Relaxed structures from a DFT study of these cases:
- a Si dangling bond (backed by three C) with added F near the interface of SiO2 on 4H-SiC(1-100)
- a Si dangling bond (backed by three C) near the interface of SiO2 on 4H-SiC(1-100)

They can include metastable forms and reference structures, such as a clean host or a free molecule. Learned potentials proposed many of the starting structures, and made any amorphous part.

A periodic cell (C80FH4O69Si112, charge -1), relaxed in r2SCAN:
266
Lattice="12.3112 0 0 0 10.0772 0 -0.1149 0.7693 25.09" pbc="T T T"
C 4.617 7.203 0.149
Si 7.637 5.176 0.183
Si 4.542 5.288 0.168
C 7.772 7.081 0.197
C 1.502 7.194 0.233
H 3.047 10.041 0.168
Si 10.759 5.154 0.34
Si 1.491 5.303 0.306
C 10.754 7.046 0.364
C 6.09 4.586 1.039
Si 6.109 2.702 1.129
Si 3.039 2.793 1.118
C 9.165 4.551 1.119
Si 3.068 7.774 1.131
Si 6.175 7.784 1.052
Si -0.005 2.661 1.15
Si 9.197 2.706 1.216
C -0.003 4.547 1.157
C 3.047 4.688 1.172
Si 9.225 7.769 1.193
Si 12.292 7.772 1.18
C 3.055 9.642 1.192
C 12.245 9.65 1.185
C 6.18 9.666 1.152
C 9.204 9.663 1.17
Si 1.511 0.208 2.039
Si 4.604 0.217 2.02
C 1.538 2.1 2.018
C 4.566 2.114 1.992
Si 7.677 0.2 2.086
Si 10.734 0.197 2.093
C 7.647 2.096 2.056
C 10.753 2.091 2.061
C 6.162 7.128 2.844
Si 6.125 5.227 2.865
Si 9.192 5.221 2.913
Si 12.29 5.21 2.936
Si 3.057 5.261 2.941
C 9.218 7.118 2.938
C 12.294 7.113 2.933
C 3.065 7.151 2.914
Si 1.524 2.718 3.812
Si 4.583 2.722 3.794
Si 7.664 2.715 3.822
Si 10.751 2.713 3.828
C 1.512 4.608 3.815
C 4.607 4.613 3.781
C 7.657 4.603 3.793
C 10.737 4.6 3.807
Si 7.676 7.744 3.809
Si 10.757 7.741 3.834
Si 1.521 7.763 3.822
Si 4.616 7.769 3.781
C 1.509 9.649 3.813
C 7.68 9.633 3.839
C 10.745 9.63 3.846
C 4.607 9.655 3.796
Si -0.022 0.195 4.722
Si 3.058 0.2 4.699
Si 6.136 0.197 4.708
Si 9.213 0.191 4.734
C 3.055 2.09 4.681
C 6.129 2.091 4.678
C 9.21 2.089 4.713
C 12.286 2.092 4.697
Si 7.665 5.23 5.587
Si 10.748 5.229 5.597
Si 1.511 5.255 5.589
Si 4.602 5.256 5.557
C 1.509 7.146 5.597
C 4.618 7.149 5.561
C 7.681 7.121 5.581
C 10.75 7.119 5.601
C 3.062 4.68 6.389
Si 3.053 2.725 6.469
Si 6.141 2.705 6.458
Si 9.216 2.714 6.497
Si 12.275 2.708 6.482
C 6.126 4.603 6.466
C 9.212 4.603 6.48
C 12.279 4.607 6.496
Si 9.215 7.749 6.489
Si 3.067 7.753 6.482
Si 6.151 7.754 6.469
Si 12.279 7.752 6.498
C 3.055 9.638 6.475
C 6.152 9.627 6.474
C 9.22 9.639 6.502
C 12.276 9.626 6.49
C 1.45 2.038 7.332
C 4.65 2.035 7.302
C 7.679 2.089 7.357
C 10.748 2.098 7.399
Si 1.501 10.257 7.373
Si 4.61 10.255 7.353
Si 7.679 10.272 7.374
Si 10.758 10.275 7.398
F 3.06 3.414 8.247
Si 6.145 5.245 8.25
C 6.159 7.136 8.241
Si 3.062 5.242 8.284
Si 9.215 5.234 8.268
Si 12.251 5.248 8.295
C 3.068 7.145 8.273
C 9.218 7.13 8.268
C 12.272 7.139 8.284
Si 1.492 2.703 9.144
Si 4.597 2.711 9.095
Si 7.669 2.716 9.131
C 7.676 4.603 9.105
C 4.607 9.618 9.133
Si 10.758 2.723 9.196
C 10.721 4.615 9.216
C 1.419 4.654 9.206
C 4.692 4.661 9.229
Si 1.519 7.75 9.161
Si 4.629 7.739 9.15
Si 7.682 7.761 9.153
Si 10.737 7.762 9.184
C 1.503 9.632 9.167
C 7.689 9.644 9.151
C 10.76 9.649 9.181
C 3.057 1.982 10
C 6.127 2.075 9.981
C 9.202 2.09 10.032
Si 3.066 10.209 10.041
Si 6.135 10.275 10.005
C -0.022 2.104 10.132
Si -0.018 10.283 10.094
Si 9.223 10.286 10.053
Si 7.654 5.24 10.855
Si 1.474 5.257 10.943
C 7.686 7.143 10.943
Si 4.67 5.242 11.006
Si 10.724 5.266 11.026
C 1.526 7.144 10.956
C 4.669 7.133 10.953
C 10.721 7.161 10.999
Si 3.04 2.693 11.645
Si 6.075 2.685 11.73
Si 9.215 2.695 11.803
C 3.039 4.591 11.762
C 9.129 4.572 11.788
Si 3.116 7.701 11.805
Si -0.022 7.776 11.822
Si 6.179 7.813 11.84
C 3.08 9.559 11.832
C 6.147 9.685 11.779
C 9.227 9.701 11.847
Si -0.013 2.762 11.948
C 6.223 4.559 11.891
Si 9.183 7.824 11.878
C -0.016 9.637 11.898
C -0.052 4.66 11.958
C 4.528 2.096 12.628
C 1.613 2.057 12.687
C 7.613 2.125 12.651
C 10.734 2.095 12.737
Si 1.572 10.23 12.705
Si 4.599 10.281 12.673
Si 7.656 10.338 12.684
Si 10.765 10.3 12.799
O 8.718 4.947 13.169
O 3.287 6.921 13.259
O 12.242 7.119 13.33
Si 7.174 4.449 13.54
Si 2.989 5.329 13.466
O 6.392 7.499 13.474
O 8.985 7.568 13.516
Si 0.079 5.519 13.629
H 10.655 2.484 13.762
O 7.336 2.839 13.914
O 2.125 2.519 13.996
H 4.644 9.822 14.079
Si 3.772 2.776 14.151
O 1.559 5.25 14.216
O 1.71 9.729 14.245
O 7.623 9.725 14.203
Si 7.666 8.095 14.34
O 4.002 4.405 14.359
O 10.823 9.829 14.377
O 11.378 5.119 14.826
O 6.665 5.123 14.888
O 4.21 2.079 15.521
Si 1.757 9.008 15.68
O 2.794 7.753 15.758
O 7.659 7.814 15.939
Si 11.188 9.417 15.901
O 0.236 8.525 15.992
Si 11.333 4.704 16.382
Si 6.114 5.169 16.398
O 11.015 3.116 16.47
O 5.083 6.423 16.47
O 9.96 8.682 16.624
O 11.512 0.629 16.808
Si 3.992 7.538 16.84
O 2.278 10.106 16.772
Si 4.2 2.849 16.94
O 5.489 3.797 16.99
O 2.958 3.873 17.107
O 10.126 5.474 17.113
O 4.626 9.038 17.114
O 0.449 4.947 17.153
Si 8.506 8.358 17.246
O 7.417 5.281 17.303
Si 11.697 2.048 17.475
O 0.937 2.436 17.719
Si 3.586 10.161 17.739
Si 1.533 3.94 17.842
O 4.167 1.585 17.966
Si 8.8 5.549 18.036
O 7.773 9.649 17.963
O 3.255 7.108 18.226
O 8.673 7.16 18.365
O 11.035 2.159 18.94
O 8.907 4.376 19.172
O 3.184 9.599 19.21
O 1.81 4.346 19.38
Si 8.024 10.212 19.498
Si 3.338 8.018 19.566
O 9.601 9.805 19.612
O 7.896 1.795 19.785
O 4.825 7.781 20.145
Si 8.568 3.254 20.328
O 11.702 8.164 20.34
Si 11.288 2.168 20.54
O 2.093 7.599 20.481
O 7.022 9.323 20.473
Si 10.681 9.382 20.736
Si 1.21 4.348 20.879
O 11.55 0.646 21.041
O 0.207 3.088 21.025
O 9.91 2.789 21.115
O 0.386 5.742 21.068
Si 0.614 7.349 21.075
Si 6.118 8.073 21.067
O 6.941 6.679 21.228
O 7.785 4.182 21.442
O 2.449 4.156 21.938
O 9.679 8.986 21.932
Si 7.809 5.656 22.157
O 9.25 6.438 22.331
O 5.498 8.344 22.527
O 0.62 7.915 22.574
Si 9.382 7.902 23.06
O 2.944 8.972 23.105
Si 2.755 4.521 23.487
Si 1.415 8.804 23.646
Si 4.481 8.936 23.614
O 4.107 5.432 23.741
O 7.323 5.482 23.704
O 0.779 10.318 23.677
O 4.976 10.502 23.728
O 7.656 0.906 23.849
O 10.503 0.879 23.879
O 1.469 5.438 23.891
O 8.004 8.248 23.89
H 10.694 5.512 24.017
O 10.659 8.139 24.035
Si 11.991 1.048 24.561
Si 6.181 1.126 24.551
Si 9.079 1.215 24.595
O 2.868 3.272 24.556
O 5.971 2.736 24.735
O -0.086 2.668 24.754
O 9.089 2.838 24.801

A periodic cell (C80FH4O69Si112, charge +1), relaxed in HSE06:
266
Lattice="12.3112 0 0 0 10.0772 0 -0.1149 0.7693 25.09" pbc="T T T"
Si 4.543 5.258 0.144
C 4.619 7.171 0.148
Si 7.644 5.152 0.166
C 7.779 7.056 0.194
C 1.497 7.161 0.235
H 3.044 10.001 0.169
Si 10.745 5.126 0.338
Si 1.484 5.271 0.288
C 10.749 7.017 0.367
C 6.098 4.554 1.013
Si 6.18 7.752 1.041
Si 12.295 2.627 1.14
Si 6.116 2.67 1.114
Si 3.036 2.758 1.089
C 9.16 4.524 1.135
C 12.299 4.512 1.146
C 3.043 4.652 1.147
Si 3.067 7.735 1.115
Si 9.193 2.678 1.231
Si 9.224 7.74 1.2
Si 12.288 7.738 1.177
C 3.052 9.602 1.193
C 6.183 9.633 1.155
C 9.201 9.636 1.189
C 12.239 9.616 1.194
Si 1.505 0.165 2.026
Si 4.607 0.173 2.002
C 1.533 2.058 1.998
C 4.566 2.07 1.965
Si 7.674 0.173 2.09
Si 10.731 0.169 2.097
C 7.64 2.07 2.07
C 10.752 2.064 2.076
Si 6.15 5.195 2.809
C 6.165 7.093 2.844
Si 3.057 5.228 2.893
Si 9.19 5.197 2.917
Si 12.273 5.177 2.906
C 3.063 7.112 2.91
C 12.29 7.075 2.941
C 9.217 7.093 2.956
Si 4.592 2.667 3.741
C 4.629 4.564 3.688
Si 1.512 2.666 3.768
Si 7.659 2.694 3.826
Si 10.748 2.69 3.832
C 1.509 4.563 3.772
C 7.65 4.583 3.804
C 10.739 4.578 3.821
Si 1.518 7.72 3.809
Si 4.617 7.726 3.762
Si 7.672 7.723 3.809
Si 10.755 7.719 3.837
C 1.497 9.597 3.811
C 4.615 9.604 3.79
C 7.675 9.612 3.85
C 10.743 9.609 3.858
C 3.053 1.981 4.601
Si 6.13 0.172 4.704
Si 9.21 0.175 4.734
Si 12.288 0.17 4.718
C -0.017 2.071 4.705
C 6.112 2.069 4.686
C 9.206 2.073 4.721
Si 3.057 10.189 4.66
Si 4.668 5.211 5.407
Si 1.43 5.228 5.51
Si 7.657 5.225 5.59
Si 10.734 5.226 5.6
C 1.515 7.103 5.615
C 4.598 7.094 5.568
C 7.667 7.117 5.597
C 10.751 7.115 5.618
C 3.047 4.417 5.98
Si 3.039 2.557 6.337
Si -0.031 2.706 6.477
Si 6.12 2.706 6.454
Si 9.209 2.707 6.492
C -0.029 4.6 6.511
C 6.089 4.598 6.476
C 9.202 4.599 6.491
Si -0.03 7.748 6.51
Si 3.064 7.71 6.501
Si 6.133 7.744 6.478
Si 9.208 7.749 6.495
C -0.024 9.635 6.502
C 3.053 9.613 6.484
C 6.128 9.635 6.485
C 9.215 9.637 6.509
C 4.572 2.109 7.329
C 1.514 2.103 7.35
C 7.658 2.092 7.357
C 10.756 2.099 7.397
F 3.371 4.679 7.417
Si 1.508 10.267 7.382
Si 4.594 10.27 7.365
Si 7.672 10.273 7.375
Si 10.753 10.276 7.4
Si 9.21 5.247 8.272
Si 6.112 5.258 8.274
Si 12.271 5.262 8.304
C -0.029 7.149 8.304
C 6.136 7.146 8.261
C 9.212 7.139 8.276
C 3.061 7.183 8.362
Si 3.065 5.422 8.86
Si 1.501 2.722 9.144
Si 4.592 2.74 9.117
Si 7.667 2.732 9.126
C 7.656 4.62 9.112
C 4.605 9.665 9.144
Si 10.756 2.736 9.187
C 10.736 4.63 9.217
Si 1.488 7.81 9.204
Si 4.651 7.796 9.198
Si 7.68 7.772 9.165
Si 10.728 7.773 9.197
C 1.5 9.679 9.176
C 7.683 9.657 9.152
C 10.761 9.661 9.183
C 1.461 4.628 9.264
C 4.671 4.643 9.371
C 3.055 2.086 9.937
C 6.118 2.108 9.976
C 9.201 2.105 10.02
Si 3.064 10.266 10.034
Si 6.143 10.304 10.012
C -0.011 2.134 10.115
Si -0.029 10.308 10.102
Si 9.22 10.298 10.053
Si 7.655 5.262 10.872
C 7.68 7.163 10.948
Si 1.435 5.271 11.035
Si 10.716 5.284 11.033
C 1.512 7.164 10.975
C 4.676 7.157 10.984
C 10.712 7.177 11.002
Si 4.711 5.263 11.142
Si 3.038 2.742 11.639
Si 6.082 2.711 11.743
Si 9.216 2.708 11.793
C 3.031 4.636 11.801
C 9.131 4.587 11.795
Si 3.112 7.741 11.818
Si -0.044 7.801 11.84
C 3.078 9.611 11.811
C 6.147 9.72 11.776
C 9.226 9.722 11.84
Si -0.016 2.779 11.947
C 6.254 4.578 11.941
Si 9.175 7.848 11.884
Si 6.19 7.851 11.862
C -0.018 9.663 11.896
C 12.237 4.676 11.988
C 4.519 2.136 12.607
C 1.615 2.089 12.671
C 7.621 2.145 12.651
C 10.734 2.11 12.721
Si 1.571 10.26 12.711
Si 4.599 10.322 12.668
Si 7.662 10.359 12.685
Si 10.76 10.319 12.806
O 8.751 4.95 13.162
O 3.272 6.962 13.263
O 12.209 7.138 13.334
Si 2.967 5.379 13.511
O 6.394 7.539 13.481
O 8.973 7.589 13.509
Si 7.22 4.455 13.576
H 10.658 2.506 13.743
Si 0.047 5.549 13.668
O 2.12 2.571 13.948
O 7.369 2.84 13.904
Si 3.761 2.818 14.148
H 4.64 9.865 14.07
O 1.536 5.298 14.232
O 1.736 9.746 14.232
O 7.627 9.753 14.195
O 3.991 4.443 14.36
Si 7.67 8.127 14.355
O 10.819 9.845 14.368
O 11.356 5.129 14.846
O 6.684 5.13 14.9
O 4.205 2.107 15.497
Si 1.767 9.03 15.682
O 2.797 7.771 15.753
O 7.667 7.844 15.94
Si 11.188 9.434 15.901
O 0.242 8.554 15.962
Si 11.322 4.706 16.408
Si 6.112 5.188 16.411
O 5.078 6.436 16.449
O 11.005 3.123 16.473
O 9.964 8.693 16.613
O 11.51 0.647 16.788
Si 3.994 7.553 16.839
O 2.292 10.124 16.763
Si 4.202 2.859 16.935
O 5.485 3.811 16.974
O 2.951 3.867 17.093
O 10.117 5.477 17.127
O 4.631 9.049 17.097
O 0.446 4.947 17.151
O 7.407 5.308 17.316
Si 8.517 8.374 17.258
Si 11.69 2.055 17.477
O 0.928 2.441 17.706
Si 3.6 10.169 17.733
Si 1.531 3.938 17.837
O 4.188 1.589 17.941
Si 8.793 5.559 18.049
O 7.783 9.659 17.969
O 3.264 7.125 18.221
O 8.682 7.17 18.363
O 11.034 2.148 18.938
O 8.889 4.379 19.171
O 3.201 9.612 19.199
O 1.814 4.336 19.37
Si 8.017 10.218 19.507
Si 3.34 8.033 19.562
O 9.586 9.802 19.638
O 7.886 1.797 19.787
O 4.817 7.784 20.153
Si 8.557 3.253 20.322
O 11.7 8.175 20.352
Si 11.278 2.171 20.538
O 2.086 7.63 20.466
O 7.011 9.326 20.472
Si 10.676 9.387 20.75
Si 1.207 4.345 20.862
O 0.194 3.097 21.014
O 0.402 5.747 21.047
O 11.535 0.655 21.053
O 9.901 2.797 21.104
Si 0.616 7.353 21.061
Si 6.115 8.074 21.061
O 6.941 6.684 21.231
O 7.776 4.182 21.435
O 2.443 4.138 21.924
O 9.692 8.979 21.957
Si 7.806 5.651 22.144
O 9.245 6.429 22.338
O 5.501 8.338 22.53
O 0.627 7.888 22.575
Si 9.385 7.885 23.066
O 2.942 8.957 23.127
Si 2.75 4.493 23.466
Si 1.412 8.778 23.642
Si 4.482 8.918 23.609
O 4.1 5.401 23.732
O 7.333 5.466 23.697
O 0.774 10.288 23.695
O 4.971 10.48 23.747
O 10.495 0.844 23.902
O 7.66 0.875 23.864
O 1.463 5.401 23.886
O 8.017 8.229 23.918
H 10.659 5.483 24.017
O 10.655 8.101 24.057
Si 6.186 1.097 24.548
O 2.865 3.244 24.539
Si 11.982 1.014 24.563
Si 9.076 1.187 24.608
O 5.986 2.705 24.733
O -0.102 2.631 24.759
O 9.087 2.806 24.825

A periodic cell (C80FH4O69Si112, net moment 1 μB), relaxed in HSE06:
266
Lattice="12.3112 0 0 0 10.0772 0 -0.1149 0.7693 25.09" pbc="T T T"
Si 7.644 5.156 0.176
Si 4.544 5.262 0.157
C 7.779 7.061 0.194
C 1.5 7.167 0.238
C 4.621 7.177 0.152
H 3.048 10.005 0.172
Si 10.74 5.132 0.332
Si 1.486 5.276 0.296
C 10.749 7.023 0.361
C 6.1 4.56 1.018
Si 6.183 7.757 1.048
Si 12.298 2.633 1.141
Si 6.115 2.676 1.122
Si 3.039 2.765 1.101
C 9.16 4.529 1.136
C 12.292 4.517 1.13
Si 3.069 7.74 1.128
Si 9.195 2.683 1.233
C 3.046 4.659 1.156
Si 9.226 7.744 1.201
Si 12.287 7.744 1.178
C 3.055 9.607 1.196
C 6.185 9.639 1.158
C 9.203 9.64 1.189
C 12.241 9.622 1.192
Si 1.508 0.173 2.031
Si 4.607 0.183 2.011
C 1.533 2.065 1.998
C 4.568 2.079 1.972
Si 7.676 0.178 2.094
Si 10.734 0.174 2.1
C 7.643 2.074 2.071
C 10.754 2.068 2.074
Si 6.149 5.199 2.825
C 6.171 7.098 2.842
Si 3.057 5.226 2.918
Si 9.19 5.2 2.922
Si 12.264 5.182 2.895
C 3.066 7.115 2.915
C 12.286 7.081 2.932
C 9.219 7.096 2.951
C 1.478 4.573 3.746
C 4.641 4.577 3.712
Si 1.519 2.679 3.777
Si 4.587 2.682 3.759
Si 7.661 2.697 3.83
Si 10.753 2.693 3.834
C 7.655 4.585 3.807
C 10.737 4.581 3.818
Si 1.516 7.725 3.808
Si 4.623 7.732 3.767
Si 7.676 7.725 3.811
Si 10.758 7.721 3.836
C 1.5 9.604 3.807
C 4.618 9.61 3.79
C 7.68 9.614 3.85
C 10.746 9.611 3.856
C 3.055 1.99 4.614
Si -0.019 0.173 4.719
Si 6.133 0.176 4.706
Si 9.214 0.176 4.736
C -0.016 2.072 4.704
C 6.12 2.072 4.686
C 9.21 2.073 4.72
Si 3.059 10.203 4.668
Si 1.461 5.229 5.51
Si 4.65 5.229 5.475
Si 7.663 5.222 5.596
Si 10.749 5.221 5.604
C 1.508 7.113 5.598
C 4.62 7.115 5.561
C 7.677 7.114 5.594
C 10.754 7.112 5.613
C 3.057 4.477 5.858
Si 3.052 2.663 6.346
Si -0.02 2.703 6.48
Si 6.125 2.701 6.458
Si 9.217 2.705 6.494
C -0.018 4.599 6.515
C 6.108 4.596 6.488
C 9.212 4.596 6.491
Si -0.025 7.745 6.501
Si 3.068 7.696 6.477
Si 6.144 7.747 6.472
Si 9.216 7.744 6.493
C -0.023 9.628 6.498
C 3.056 9.6 6.479
C 6.141 9.629 6.481
C 9.221 9.633 6.508
C 1.508 2.081 7.343
C 4.594 2.077 7.316
Si 4.598 10.262 7.349
C 7.669 2.087 7.357
C 10.76 2.095 7.398
Si 1.514 10.265 7.369
Si 7.678 10.27 7.372
Si 10.761 10.272 7.396
F 3.079 4.008 7.836
Si 9.216 5.237 8.273
Si 6.126 5.253 8.274
Si 12.269 5.254 8.314
C -0.031 7.141 8.296
C 3.069 7.103 8.308
C 6.151 7.139 8.254
C 9.218 7.131 8.274
Si 3.063 5.317 8.787
Si 1.485 2.723 9.145
Si 4.608 2.734 9.1
Si 7.671 2.721 9.125
C 7.667 4.61 9.116
C 4.602 9.637 9.132
C 7.688 9.648 9.149
Si 10.759 2.727 9.188
C 10.732 4.62 9.224
Si 1.502 7.77 9.183
Si 4.647 7.759 9.174
Si 7.685 7.765 9.158
Si 10.735 7.764 9.191
C 1.51 9.651 9.165
C 10.764 9.652 9.181
C 1.403 4.642 9.338
C 4.711 4.652 9.372
C 3.059 2.082 9.93
C 6.123 2.09 9.976
C 9.203 2.095 10.022
Si 3.067 10.259 10.02
Si 6.141 10.287 10.001
Si 9.224 10.291 10.048
C -0.014 2.115 10.123
Si -0.021 10.291 10.094
Si 7.658 5.253 10.87
C 7.684 7.155 10.945
Si 10.72 5.275 11.038
C 1.518 7.162 10.975
C 4.674 7.153 10.977
C 10.717 7.17 11.002
Si 1.428 5.274 11.056
Si 4.712 5.263 11.129
Si 3.04 2.738 11.629
Si 6.084 2.703 11.735
Si 9.217 2.701 11.791
C 3.035 4.63 11.808
C 9.133 4.58 11.799
Si 3.114 7.736 11.812
Si -0.037 7.796 11.836
C 3.081 9.607 11.806
C 6.149 9.711 11.771
C 9.229 9.713 11.839
Si -0.016 2.773 11.949
C 6.256 4.572 11.942
Si 6.189 7.843 11.852
Si 9.179 7.839 11.878
C -0.015 9.656 11.895
C 12.23 4.672 12.016
C 4.522 2.13 12.605
C 1.619 2.084 12.67
C 7.621 2.138 12.651
C 10.733 2.103 12.725
Si 1.575 10.256 12.7
Si 4.601 10.317 12.659
Si 7.663 10.353 12.676
Si 10.763 10.312 12.799
O 8.754 4.938 13.169
O 3.276 6.958 13.263
O 12.218 7.139 13.336
Si 2.973 5.373 13.508
O 6.395 7.531 13.476
O 8.976 7.582 13.507
Si 7.22 4.443 13.57
H 10.653 2.496 13.747
Si 0.051 5.55 13.676
O 2.123 2.562 13.95
O 7.37 2.83 13.907
Si 3.764 2.814 14.139
H 4.642 9.861 14.062
O 1.542 5.298 14.24
O 1.734 9.744 14.228
O 7.628 9.747 14.19
Si 7.671 8.121 14.343
O 3.991 4.438 14.371
O 10.819 9.842 14.368
O 6.688 5.121 14.898
O 11.364 5.155 14.87
O 4.204 2.106 15.495
Si 1.768 9.031 15.675
O 2.796 7.771 15.754
O 7.67 7.844 15.935
Si 11.188 9.436 15.897
O 0.244 8.559 15.97
Si 11.329 4.716 16.421
Si 6.114 5.184 16.404
O 5.08 6.434 16.449
O 11.011 3.132 16.48
O 9.968 8.695 16.619
O 11.504 0.652 16.788
Si 3.996 7.551 16.835
O 2.296 10.125 16.757
Si 4.204 2.857 16.929
O 5.486 3.81 16.976
O 2.954 3.865 17.103
O 10.123 5.48 17.148
O 4.634 9.047 17.095
O 0.45 4.949 17.175
O 7.406 5.306 17.314
Si 8.516 8.375 17.251
Si 11.692 2.058 17.478
O 0.931 2.439 17.713
Si 3.603 10.169 17.726
Si 1.536 3.935 17.849
O 4.192 1.588 17.938
O 7.784 9.661 17.968
Si 8.789 5.561 18.052
O 3.267 7.124 18.22
O 8.673 7.174 18.362
O 11.036 2.153 18.941
O 8.88 4.381 19.175
O 3.201 9.613 19.193
O 1.823 4.328 19.382
Si 8.017 10.217 19.507
Si 3.341 8.035 19.558
O 9.588 9.805 19.636
O 7.885 1.797 19.79
O 4.817 7.788 20.151
Si 8.552 3.255 20.327
O 11.701 8.178 20.356
Si 11.278 2.176 20.541
O 2.086 7.634 20.461
O 7.011 9.324 20.471
Si 10.676 9.389 20.752
Si 1.212 4.347 20.875
O 0.192 3.102 21.02
O 0.407 5.751 21.048
O 11.535 0.659 21.051
O 9.9 2.8 21.104
Si 0.619 7.358 21.067
Si 6.112 8.075 21.066
O 6.931 6.682 21.232
O 7.772 4.184 21.439
O 2.446 4.141 21.934
O 9.686 8.984 21.953
Si 7.803 5.655 22.15
O 9.241 6.438 22.322
O 5.496 8.343 22.529
O 0.635 7.895 22.576
Si 9.382 7.889 23.065
O 2.945 8.966 23.127
Si 2.756 4.501 23.479
Si 4.483 8.923 23.619
O 4.107 5.408 23.737
O 7.339 5.472 23.701
Si 1.416 8.784 23.651
O 0.772 10.291 23.692
O 4.978 10.485 23.746
O 10.495 0.85 23.9
O 7.662 0.88 23.866
O 1.471 5.414 23.887
O 8.013 8.227 23.913
H 10.635 5.497 24.008
O 10.653 8.106 24.049
O 2.869 3.25 24.545
Si 11.983 1.02 24.567
Si 6.189 1.102 24.556
Si 9.078 1.193 24.613
O 5.988 2.71 24.737
O -0.101 2.636 24.756
O 9.089 2.812 24.824
